Computed properties of NbTi3Ge2 (I4mm)

This crystal was modelled from ZrTi3Ge2 (I4mm; itself a constructed crystal) by replacing Zr by Nb.

We optimised the atoms and lattice with plane-wave r2SCAN, keeping the symmetry. For comparison we relaxed it with the hybrid HSE06, PBEsol and the machine-learned potential PET-OMAD-S.

Computing times, on virtual CPUs of a shared AMD EPYC server
Method | k-points | One run
r2SCAN | 10×10×10 | 78 s on 1 CPU
PBEsol | 10×10×10 | 45 s on 1 CPU
r2SCAN+D3(BJ)-ATM | 10×10×10 | 46 s on 1 CPU
HSE06 | 8×8×8 | 1.7 min on 6 CPUs
PET-OMAD-S | n/a | under 1 s on 1 CPU
One run is the wall time to compute the 6-atom cell from scratch, at fixed geometry with those k-points, plus any analysis of its bands, orbitals and charges, which differs between methods.

HSE06 tends to make a metal's bands too wide and its moments too large, so a GGA is often nearer to measurement. The density of states is a broadened average over interpolated bands, and can be 20% or more from the value at the Fermi level itself.

Tetragonal, I4mm (No. 107), with a = 3.670 Å, c = 14.481 Å
Ti 2a (0, 0, 0.6385), 4b (0, 1/2, 0.3176)
Ge 2a (0, 0, 0.4540), 2a (0, 0, 0.1821)
Nb 2a (0, 0, 0.9987)

At 0 K, r2SCAN finds no imaginary vibration at the zone centre.

Property | Method and value
Formation energy (eV/atom) | r2SCAN gives −0.611, HSE06 gives −0.614, PBEsol gives −0.625, PET-OMAD-S gives −0.628
Volume per atom (Å³) | r2SCAN gives 16.25, HSE06 gives 16.10, PBEsol gives 15.85, PET-OMAD-S gives 15.90
Bulk modulus (GPa) | PBEsol gives 152, PET-OMAD-S gives 137
Density of states at E_F (states/eV per atom) | r2SCAN gives 0.74, HSE06 gives 0.58, PBEsol gives 0.76
Shear modulus (GPa) | PBEsol gives 64, PET-OMAD-S gives 54
Debye temperature from elasticity (K) | PBEsol gives 410, PET-OMAD-S gives 379
Highest phonon at Γ (cm⁻¹) | r2SCAN gives 362, HSE06 gives 385, PBEsol gives 355, PET-OMAD-S gives 341

It has no band gap in r2SCAN, and the states at the Fermi level are mainly Ti d. It has none in HSE06 either.